Relaxed structures: Cmc21 Bi2SiO5(110) on Pm-3m SrTiO3(110)

1 cell of Bi2SiO5(110) on 2 of SrTiO3(110), with [001] along [1-10]; the film is strained by +3.9% and −3.0% in the plane and +0.5% along its normal. The learned potential PET-MAD placed the film on the substrate, for up to three pairs of terminations. DFT then relaxed up to 6 Å on each side of the interface, with the rest of the substrate held and the rest of the film rigid, and the same atoms of each slab alone.

The strained slab of Cmc21 Bi2SiO5(110) alone (16 Bi, 40 O and 8 Si atoms), relaxed in r2SCAN+rVV10:
64
Lattice="0 5.5182 0 -7.804 0 0 0 0 33.6" pbc="T T F"
Bi -6.475 2.761 6.644
O -7.766 1.108 7.121
O -4.867 1.647 7.172
O -5.721 3.923 8.203
O -2.495 0.994 8.253
Si -0.922 0.896 8.4
Bi -3.64 2.906 8.424
O -0.624 4.895 9.039
O -0.402 2.128 9.413
Bi -5.818 0.17 9.712
Si -0.419 3.615 10.107
O -4.285 1.956 10.206
O -4.139 4.669 10.428
O -6.806 3.947 10.782
O -1.615 3.646 11.17
Bi -2.476 0.369 11.357
Bi -4.9 3.124 11.943
O -6.009 0.903 12.061
O -3.255 1.899 12.852
O -3.2 4.673 12.989
O -0.766 0.826 13.069
Si -6.993 0.743 13.33
Bi -1.671 3.151 13.63
O -6.7 4.807 14.101
O -6.626 2.05 14.326
Bi -3.883 0.368 14.805
Si -6.364 3.501 15.106
O -2.353 1.927 15.438
O -4.792 3.628 15.392
O -2.291 4.676 15.578
O -7.359 3.596 16.358
Bi -0.613 0.39 16.548
Bi -3.131 3.132 17.052
O -4.218 0.885 17.229
O -1.453 1.899 18.019
O -6.768 0.826 18.236
O -1.399 4.673 18.156
Si -5.191 0.743 18.498
Bi -7.673 3.151 18.797
O -4.898 4.807 19.268
O -4.825 2.05 19.494
Bi -2.081 0.368 19.972
Si -4.563 3.501 20.273
O -0.551 1.927 20.606
O -2.99 3.628 20.56
O -0.489 4.676 20.745
O -5.557 3.596 21.526
Bi -6.646 0.374 21.667
Bi -1.275 3.12 22.24
O -2.127 0.901 22.433
O -4.733 1.175 22.827
O -7.405 1.904 23.173
O -7.244 4.71 23.405
Si -3.317 0.847 23.502
Bi -5.723 2.929 23.876
O -3.323 4.865 24.169
O -3.105 2.122 24.576
Bi -0.08 0.135 25.203
Si -2.812 3.648 25.204
O -5.814 1.155 25.409
O -1.243 3.747 25.372
O -3.776 3.876 26.479
O -6.676 4.393 26.468
Bi -5.064 0.001 26.982
